Relaxed structures: Fm-3m Ag(111) on Cmce P(010)

12 cells of Ag(111) on 6 of P(010), with [01-1] along [001]; the film is strained by +3.5% and −1.4% in the plane and −0.6% along its normal. The learned potential PET-MAD placed the film on the substrate, for up to three pairs of terminations. DFT then relaxed up to 6 Å on each side of the interface, with the rest of the substrate held and the rest of the film rigid, and the same atoms of each slab alone.

The interface (Ag60P120), relaxed in r2SCAN+rVV10:
180
Lattice="0 8.9673 0 -9.8614 0 0 0 0 50.4" pbc="T T F"
P -6.582 0.436 7.593
P -3.295 0.436 7.593
P -0.008 0.436 7.593
P -8.226 1.893 7.6
P -4.939 1.893 7.6
P -1.651 1.893 7.6
P -6.582 4.92 7.593
P -3.295 4.92 7.593
P -0.008 4.92 7.593
P -8.226 6.376 7.6
P -4.939 6.376 7.6
P -1.651 6.376 7.6
P -8.225 2.674 9.69
P -4.938 2.674 9.69
P -1.651 2.674 9.69
P -6.583 4.137 9.685
P -3.296 4.137 9.685
P -0.009 4.137 9.685
P -8.225 7.158 9.69
P -4.938 7.158 9.69
P -1.651 7.158 9.69
P -6.583 8.621 9.685
P -3.296 8.621 9.685
P -0.009 8.621 9.685
P -8.218 0.387 12.905
P -4.931 0.387 12.905
P -1.644 0.387 12.905
P -6.574 1.855 12.905
P -3.287 1.855 12.905
P 0 1.855 12.905
P -8.218 4.871 12.905
P -4.931 4.871 12.905
P -1.644 4.871 12.905
P -6.574 6.339 12.905
P -3.287 6.339 12.905
P 0 6.339 12.905
P -6.574 2.629 15.016
P -3.287 2.629 15.016
P 0 2.629 15.016
P -8.218 4.097 15.016
P -4.931 4.097 15.016
P -1.644 4.097 15.016
P -6.574 7.112 15.016
P -3.287 7.112 15.016
P 0 7.112 15.016
P -8.218 8.58 15.016
P -4.931 8.58 15.016
P -1.644 8.58 15.016
P -6.574 0.387 18.235
P -3.287 0.387 18.235
P 0 0.387 18.235
P -8.218 1.855 18.235
P -4.931 1.855 18.235
P -1.644 1.855 18.235
P -6.574 4.871 18.235
P -3.287 4.871 18.235
P 0 4.871 18.235
P -8.218 6.339 18.235
P -4.931 6.339 18.235
P -1.644 6.339 18.235
P -8.218 2.629 20.346
P -4.931 2.629 20.346
P -1.644 2.629 20.346
P -6.574 4.097 20.346
P -3.287 4.097 20.346
P 0 4.097 20.346
P -8.218 7.112 20.346
P -4.931 7.112 20.346
P -1.644 7.112 20.346
P -6.574 8.58 20.346
P -3.287 8.58 20.346
P 0 8.58 20.346
P -8.218 0.387 23.565
P -4.931 0.387 23.565
P -1.644 0.387 23.565
P -6.574 1.855 23.565
P -3.287 1.855 23.565
P 0 1.855 23.565
P -8.218 4.871 23.565
P -4.931 4.871 23.565
P -1.644 4.871 23.565
P -6.574 6.339 23.565
P -3.287 6.339 23.565
P 0 6.339 23.565
P -6.574 2.629 25.676
P -3.287 2.629 25.676
P 0 2.629 25.676
P -8.218 4.097 25.676
P -4.931 4.097 25.676
P -1.644 4.097 25.676
P -6.574 7.112 25.676
P -3.287 7.112 25.676
P 0 7.112 25.676
P -8.218 8.58 25.676
P -4.931 8.58 25.676
P -1.644 8.58 25.676
P -9.844 0.314 28.828
P -6.578 0.316 28.827
P -8.212 1.797 28.85
P -4.91 1.761 28.824
P -1.651 1.758 28.826
P -3.273 4.796 28.832
P 0 4.794 28.835
P -8.201 6.246 28.832
P -4.934 6.247 28.832
P -3.282 0.275 28.855
P -6.567 4.767 28.855
P -1.635 6.274 28.851
P -8.225 2.545 31.03
P -4.904 2.509 30.992
P -1.64 2.521 30.995
P -6.548 4.005 31.031
P -3.28 4.034 31.001
P -0.012 4.037 31.002
P -8.21 7.014 31.003
P -4.948 7.001 31
P -1.615 7.026 31.027
P -9.841 8.531 30.995
P -6.569 8.526 30.995
P -3.293 8.485 31.034
Ag -6.078 0.952 33.605
Ag -1.141 1.047 33.608
Ag -3.595 5.418 33.606
Ag -8.531 5.549 33.612
Ag -8.504 2.463 33.66
Ag -3.652 2.511 33.691
Ag -6.115 4.017 33.669
Ag -1.084 3.975 33.675
Ag -6.011 6.992 33.671
Ag -1.186 6.957 33.665
Ag -8.579 8.454 33.694
Ag -3.574 8.512 33.665
Ag -9.28 1.012 35.975
Ag -4.351 0.992 35.976
Ag -6.797 2.482 35.961
Ag -1.882 2.496 35.973
Ag -9.25 3.994 35.961
Ag -4.358 4.005 35.982
Ag -6.813 5.501 35.971
Ag -1.882 5.471 35.97
Ag -9.29 6.966 35.983
Ag -4.318 6.974 35.959
Ag -6.811 8.473 35.973
Ag -1.866 8.488 35.963
Ag -7.542 1.002 38.315
Ag -2.611 1.002 38.315
Ag -5.077 2.496 38.315
Ag -0.146 2.496 38.315
Ag -7.542 3.991 38.315
Ag -2.611 3.991 38.315
Ag -5.077 5.485 38.315
Ag -0.146 5.485 38.315
Ag -7.542 6.98 38.315
Ag -2.611 6.98 38.315
Ag -5.077 8.475 38.315
Ag -0.146 8.475 38.315
Ag -5.831 1.003 40.631
Ag -0.9 1.003 40.631
Ag -8.296 2.498 40.631
Ag -3.366 2.498 40.631
Ag -5.831 3.993 40.631
Ag -0.9 3.993 40.631
Ag -8.296 5.487 40.631
Ag -3.366 5.487 40.631
Ag -5.831 6.982 40.631
Ag -0.9 6.982 40.631
Ag -8.296 8.476 40.631
Ag -3.366 8.476 40.631
Ag -9.063 1.003 42.966
Ag -4.132 1.003 42.966
Ag -6.598 2.498 42.966
Ag -1.667 2.498 42.966
Ag -9.063 3.992 42.966
Ag -4.132 3.992 42.966
Ag -6.598 5.487 42.966
Ag -1.667 5.487 42.966
Ag -9.063 6.982 42.966
Ag -4.132 6.982 42.966
Ag -6.598 8.476 42.966
Ag -1.667 8.476 42.966

The strained slab of Fm-3m Ag(111) alone (Ag60), relaxed in r2SCAN+rVV10:
60
Lattice="0 8.9673 0 -9.8614 0 0 0 0 22.4" pbc="T T F"
Ag -6.056 1.001 6.546
Ag -1.125 1.003 6.545
Ag -8.521 2.496 6.544
Ag -3.591 2.498 6.545
Ag -6.057 3.992 6.545
Ag -1.126 3.989 6.544
Ag -8.522 5.487 6.545
Ag -3.591 5.485 6.545
Ag -6.056 6.982 6.544
Ag -1.127 6.98 6.545
Ag -8.522 8.472 6.544
Ag -3.59 8.476 6.544
Ag -9.28 1.003 8.881
Ag -4.35 1.001 8.882
Ag -6.815 2.497 8.881
Ag -1.886 2.498 8.881
Ag -9.281 3.989 8.88
Ag -4.351 3.991 8.882
Ag -6.815 5.486 8.881
Ag -1.884 5.484 8.882
Ag -9.282 6.98 8.882
Ag -4.35 6.982 8.88
Ag -6.817 8.473 8.882
Ag -1.885 8.475 8.881
Ag -7.569 1.002 11.205
Ag -2.639 1.002 11.205
Ag -5.104 2.497 11.205
Ag -0.173 2.497 11.205
Ag -7.569 3.991 11.205
Ag -2.639 3.991 11.205
Ag -5.104 5.486 11.205
Ag -0.173 5.486 11.205
Ag -7.569 6.98 11.205
Ag -2.639 6.98 11.205
Ag -5.104 8.475 11.205
Ag -0.173 8.475 11.205
Ag -5.858 1.004 13.522
Ag -0.928 1.004 13.522
Ag -8.324 2.498 13.522
Ag -3.393 2.498 13.522
Ag -5.858 3.993 13.522
Ag -0.928 3.993 13.522
Ag -8.324 5.487 13.522
Ag -3.393 5.487 13.522
Ag -5.858 6.982 13.522
Ag -0.928 6.982 13.522
Ag -8.324 8.476 13.522
Ag -3.393 8.476 13.522
Ag -9.09 1.004 15.856
Ag -4.16 1.004 15.856
Ag -6.625 2.498 15.856
Ag -1.694 2.498 15.856
Ag -9.09 3.993 15.856
Ag -4.16 3.993 15.856
Ag -6.625 5.487 15.856
Ag -1.694 5.487 15.856
Ag -9.09 6.982 15.856
Ag -4.16 6.982 15.856
Ag -6.625 8.476 15.856
Ag -1.694 8.476 15.856
